Relaxed structures from a DFT study of C on Si's site next to Cl on C's site in SiC (P63mc); 4H polytype

They can include metastable forms, forms that only their symmetry keeps from distorting, and reference structures, such as a clean host or a free molecule. Many lattices were held, and may come from another functional. Learned potentials proposed many of the starting structures, and made any amorphous part.

A supercell with the defect (48 C, 1 Cl and 47 Si atoms, charge +1), relaxed in r2SCAN:
96
Lattice="9.2337 5.3311 0 -9.2337 5.3311 0 0 5.3311 10.0772" pbc="T T T"
Si 1.536 2.66 0.015
Si -6.154 5.329 0.005
Si 3.077 5.329 0.006
Si 4.621 7.992 0.014
C -1.539 2.666 1.868
C 1.523 2.661 1.918
C -6.156 5.336 1.896
C -3.095 5.343 1.867
C 0.019 5.343 1.867
C 3.079 5.336 1.896
C 6.164 5.341 1.898
C -4.619 8.005 1.886
C -1.538 7.992 1.88
C 1.543 8.005 1.887
C 4.634 7.994 1.917
C -0.009 10.671 1.898
Si -1.537 4.456 2.202
Si -4.628 4.442 2.517
Si 1.552 4.441 2.517
Si 4.625 4.452 2.528
Si -6.163 7.113 2.525
Si -3.084 7.126 2.502
Si 0.008 7.126 2.502
Si 3.088 7.114 2.525
Si -1.538 9.767 2.525
Si 1.532 9.784 2.529
Si -0.032 1.784 2.575
Si 6.188 7.114 2.574
Cl -1.536 4.398 4.437
C 1.561 4.454 4.418
C -6.207 7.12 4.419
C -3.102 7.142 4.406
C 0.024 7.143 4.404
C 3.131 7.122 4.42
C -1.538 9.742 4.408
C -4.598 9.788 4.418
C 1.519 9.791 4.42
C 4.597 9.785 4.418
C 6.304 7.125 4.5
C -0.151 12.459 4.503
Si 3.13 5.35 5.05
Si -4.665 8.037 5.045
Si -1.539 8.009 5.048
Si 1.585 8.039 5.046
Si 3.027 10.68 5.049
Si -3.354 5.506 5.145
Si 0.281 5.509 5.146
Si -7.773 7.993 5.06
Si 4.694 7.992 5.06
Si -3.02 10.677 5.076
Si -0.058 10.678 5.078
C -1.541 12.568 5.315
C -1.538 13.256 6.773
C 0.013 5.335 6.938
C -4.629 7.992 6.931
C -1.54 7.989 6.928
C 1.551 7.993 6.932
C 4.62 7.993 6.932
C -3.095 10.632 6.947
C 0.019 10.632 6.949
C -6.152 10.662 6.933
C 3.076 10.661 6.933
C 6.145 10.665 6.938
C 1.536 13.324 6.932
Si 6.182 8.849 7.506
Si -1.539 11.526 7.486
Si -0.027 14.181 7.505
Si -1.54 6.225 7.554
Si 1.566 6.229 7.585
Si -6.162 8.888 7.566
Si -3.091 8.876 7.559
Si 0.01 8.877 7.559
Si 3.083 8.888 7.566
Si -4.613 11.542 7.558
Si 1.533 11.542 7.558
Si 4.589 11.56 7.585
C -1.539 6.208 9.441
C 6.17 8.877 9.421
C -1.539 11.54 9.427
C -0.015 14.208 9.422
C 1.538 6.217 9.467
C -6.153 8.885 9.461
C -3.081 8.875 9.453
C 0.002 8.875 9.453
C 3.073 8.885 9.463
C 4.617 11.548 9.468
C -4.626 11.556 9.45
C 1.549 11.556 9.45
Si -1.538 7.977 10.04
Si -3.085 10.669 10.024
Si 0.009 10.67 10.024
Si 4.621 8 10.065
Si 6.161 10.652 10.075
Si -1.538 13.311 10.054
Si 1.537 13.332 10.065
Si -0.004 15.983 10.075

A supercell with the defect (48 C, 1 Cl and 47 Si atoms, charge +1), relaxed in HSE06:
96
Lattice="9.2337 5.3311 0 -9.2337 5.3311 0 0 5.3311 10.0772" pbc="T T T"
Si 1.535 2.66 0.016
Si -6.154 5.329 0.006
Si 3.077 5.328 0.006
Si 4.621 7.992 0.015
C -1.539 2.665 1.867
C 1.522 2.661 1.92
C -6.157 5.335 1.896
C -3.096 5.344 1.867
C 0.019 5.344 1.867
C 3.079 5.336 1.896
C 6.165 5.341 1.898
C -4.619 8.006 1.885
C -1.538 7.992 1.88
C 1.543 8.006 1.887
C 4.635 7.994 1.919
C -0.009 10.672 1.898
Si -1.538 4.456 2.199
Si -4.628 4.442 2.517
Si 1.552 4.442 2.518
Si 4.626 4.452 2.529
Si -6.163 7.113 2.525
Si -3.084 7.126 2.502
Si 0.008 7.126 2.502
Si 3.088 7.114 2.525
Si -1.538 9.767 2.525
Si 1.531 9.784 2.529
Si -0.033 1.784 2.577
Si 6.189 7.115 2.576
Cl -1.536 4.399 4.436
C 1.561 4.454 4.418
C -6.208 7.12 4.419
C -3.102 7.142 4.406
C 0.025 7.143 4.405
C 3.132 7.122 4.42
C -1.538 9.742 4.408
C -4.596 9.788 4.419
C 1.518 9.791 4.42
C 4.596 9.785 4.418
C 6.311 7.128 4.503
C -0.157 12.462 4.506
Si 3.131 5.35 5.049
Si -4.665 8.038 5.045
Si -1.539 8.009 5.048
Si 1.586 8.04 5.045
Si 3.026 10.68 5.049
Si -3.353 5.505 5.145
Si 0.28 5.508 5.146
Si -7.775 7.992 5.059
Si 4.696 7.991 5.059
Si -3.017 10.68 5.077
Si -0.06 10.681 5.078
C -1.541 12.568 5.315
C -1.538 13.254 6.767
C 0.013 5.335 6.938
C -4.628 7.991 6.931
C -1.54 7.989 6.928
C 1.55 7.992 6.932
C 4.619 7.993 6.932
C -3.096 10.632 6.948
C -6.153 10.661 6.933
C 3.077 10.66 6.933
C 6.145 10.665 6.939
C 1.537 13.324 6.932
C 0.019 10.632 6.95
Si 6.183 8.846 7.504
Si -1.539 11.528 7.484
Si -0.028 14.178 7.503
Si -1.54 6.225 7.555
Si 1.566 6.228 7.586
Si -6.162 8.887 7.565
Si -3.09 8.876 7.559
Si 0.01 8.877 7.56
Si 3.083 8.887 7.566
Si -4.613 11.543 7.558
Si 1.534 11.542 7.558
Si 4.589 11.56 7.586
C -1.539 6.208 9.441
C 6.171 8.877 9.42
C -1.539 11.54 9.427
C 1.549 11.556 9.45
C -0.016 14.207 9.421
C 1.538 6.216 9.468
C -6.152 8.885 9.461
C -3.081 8.875 9.453
C 0.002 8.875 9.454
C 3.073 8.884 9.463
C 4.617 11.548 9.469
C -4.627 11.556 9.45
Si -1.538 7.977 10.04
Si -3.086 10.67 10.023
Si 0.009 10.67 10.022
Si 4.621 8.001 10.064
Si 6.161 10.652 10.075
Si -1.538 13.31 10.054
Si 1.536 13.332 10.064
Si -0.004 15.983 10.075

A supercell with the defect (48 C, 1 Cl and 47 Si atoms, charge +1), relaxed in PBEsol:
96
Lattice="9.2337 5.3311 0 -9.2337 5.3311 0 0 5.3311 10.0772" pbc="T T T"
Si 1.535 2.657 0.016
Si -6.154 5.328 0.004
Si 3.077 5.328 0.004
Si 4.621 7.99 0.014
C -1.539 2.665 1.872
C 1.52 2.658 1.92
C -6.156 5.335 1.894
C -3.1 5.347 1.868
C 0.023 5.346 1.868
C 3.078 5.336 1.895
C 6.164 5.341 1.9
C -4.621 8.006 1.884
C -1.538 7.993 1.88
C 1.544 8.007 1.885
C 4.636 7.992 1.919
C -0.009 10.672 1.9
Si -1.537 4.46 2.207
Si -4.628 4.442 2.518
Si 1.551 4.44 2.519
Si 4.623 4.451 2.526
Si -6.163 7.113 2.524
Si -3.085 7.128 2.502
Si 0.009 7.128 2.502
Si 3.087 7.113 2.524
Si -1.539 9.768 2.526
Si 1.534 9.784 2.526
Si -0.034 1.783 2.58
Si 6.189 7.113 2.578
Cl -1.533 4.397 4.444
C 1.561 4.449 4.417
C -6.213 7.119 4.417
C 3.136 7.122 4.418
C -3.102 7.151 4.402
C 0.024 7.154 4.4
C -1.538 9.75 4.413
C -4.602 9.787 4.417
C 1.523 9.791 4.418
C 4.597 9.78 4.416
C 6.327 7.129 4.513
C -0.177 12.463 4.517
Si -4.668 8.033 5.046
Si -1.539 8.01 5.048
Si 1.588 8.036 5.047
Si 3.123 5.352 5.052
Si -3.362 5.515 5.149
Si -7.779 7.991 5.059
Si 4.698 7.989 5.059
Si -3.037 10.665 5.072
Si -0.041 10.666 5.073
Si 3.034 10.681 5.051
Si 0.296 5.524 5.153
C 7.69 7.303 5.288
C -1.538 13.241 6.744
C 0.013 5.331 6.943
C -4.628 7.992 6.931
C -1.54 7.985 6.929
C 1.551 7.992 6.932
C 4.62 7.992 6.933
C -3.089 10.632 6.945
C 0.014 10.631 6.947
C -6.15 10.659 6.933
C 3.076 10.658 6.933
C 6.147 10.66 6.942
C 1.535 13.322 6.932
Si 6.188 8.847 7.503
Si -1.538 11.521 7.506
Si -0.033 14.179 7.501
Si -1.54 6.218 7.555
Si 1.566 6.226 7.581
Si -6.162 8.888 7.566
Si -3.09 8.873 7.559
Si 0.009 8.873 7.56
Si 3.083 8.887 7.567
Si -4.612 11.541 7.555
Si 1.533 11.541 7.555
Si 4.59 11.557 7.582
C -1.539 6.207 9.443
C 6.172 8.875 9.418
C -1.539 11.54 9.43
C -4.626 11.555 9.449
C 1.549 11.555 9.448
C -0.017 14.206 9.418
C 1.537 6.215 9.467
C -6.152 8.884 9.461
C -3.081 8.875 9.454
C 0.002 8.874 9.454
C 3.072 8.883 9.464
C 4.617 11.546 9.467
Si -1.539 7.978 10.042
Si -3.088 10.667 10.028
Si 0.011 10.667 10.027
Si 4.621 8 10.063
Si 6.161 10.651 10.074
Si -1.538 13.313 10.057
Si 1.536 13.332 10.062
Si -0.004 15.982 10.074

A supercell with the defect (48 C, 1 Cl and 47 Si atoms, charge +1), relaxed in RPBE:
96
Lattice="9.2337 5.3311 0 -9.2337 5.3311 0 0 5.3311 10.0772" pbc="T T T"
Si 1.536 2.658 0.016
Si -6.154 5.328 0.004
Si 3.077 5.328 0.004
Si 4.621 7.99 0.014
C -1.539 2.664 1.871
C 1.521 2.659 1.919
C -6.156 5.335 1.895
C -3.1 5.347 1.867
C 0.023 5.347 1.867
C 3.079 5.336 1.895
C 6.164 5.341 1.899
C -4.62 8.006 1.884
C -1.538 7.993 1.879
C 1.544 8.007 1.885
C 4.636 7.992 1.919
C -0.008 10.672 1.899
Si -1.537 4.459 2.2
Si -4.628 4.442 2.517
Si 1.552 4.44 2.518
Si 4.624 4.452 2.527
Si -6.163 7.113 2.524
Si -3.085 7.128 2.502
Si 0.009 7.128 2.501
Si 3.087 7.113 2.525
Si -1.538 9.768 2.526
Si 1.533 9.784 2.528
Si -0.032 1.783 2.578
Si 6.188 7.114 2.577
Cl -1.535 4.404 4.439
C 1.562 4.448 4.416
C -6.21 7.12 4.417
C -3.102 7.15 4.402
C 3.133 7.122 4.418
C 0.023 7.151 4.4
C -1.538 9.747 4.411
C -4.599 9.788 4.417
C 1.521 9.792 4.419
C 4.596 9.78 4.416
C 6.318 7.129 4.507
C -0.166 12.463 4.51
Si -4.667 8.034 5.045
Si -1.539 8.009 5.048
Si 1.587 8.036 5.046
Si 3.032 10.681 5.05
Si 3.125 5.351 5.051
Si -3.364 5.514 5.15
Si -7.776 7.99 5.059
Si 4.696 7.989 5.059
Si -3.031 10.67 5.074
Si -0.047 10.67 5.075
Si 0.295 5.521 5.153
C 7.691 7.279 5.298
C -1.538 13.248 6.756
C 0.012 5.331 6.943
C -4.628 7.991 6.931
C -1.54 7.986 6.929
C 1.55 7.992 6.932
C 4.62 7.993 6.933
C -3.092 10.631 6.947
C 0.016 10.631 6.949
C -6.151 10.659 6.933
C 3.076 10.658 6.933
C 6.147 10.661 6.943
C 1.536 13.323 6.932
Si 6.187 8.847 7.505
Si -1.539 11.523 7.5
Si -0.032 14.179 7.504
Si -1.54 6.22 7.556
Si 1.566 6.227 7.582
Si -6.162 8.887 7.566
Si -3.09 8.874 7.56
Si 0.01 8.874 7.56
Si 3.083 8.887 7.566
Si -4.613 11.542 7.556
Si 1.534 11.541 7.556
Si 4.59 11.558 7.583
C -1.539 6.207 9.443
C 6.171 8.876 9.419
C -1.539 11.54 9.429
C -4.627 11.556 9.449
C 1.549 11.556 9.449
C -0.016 14.206 9.42
C 1.537 6.215 9.467
C -6.152 8.885 9.461
C -3.081 8.874 9.454
C 0.002 8.874 9.454
C 3.073 8.884 9.463
C 4.617 11.547 9.468
Si -1.539 7.978 10.042
Si -3.087 10.668 10.026
Si 0.01 10.668 10.025
Si 4.621 8 10.063
Si 6.161 10.651 10.075
Si -1.538 13.312 10.056
Si 1.536 13.332 10.063
Si -0.004 15.982 10.075
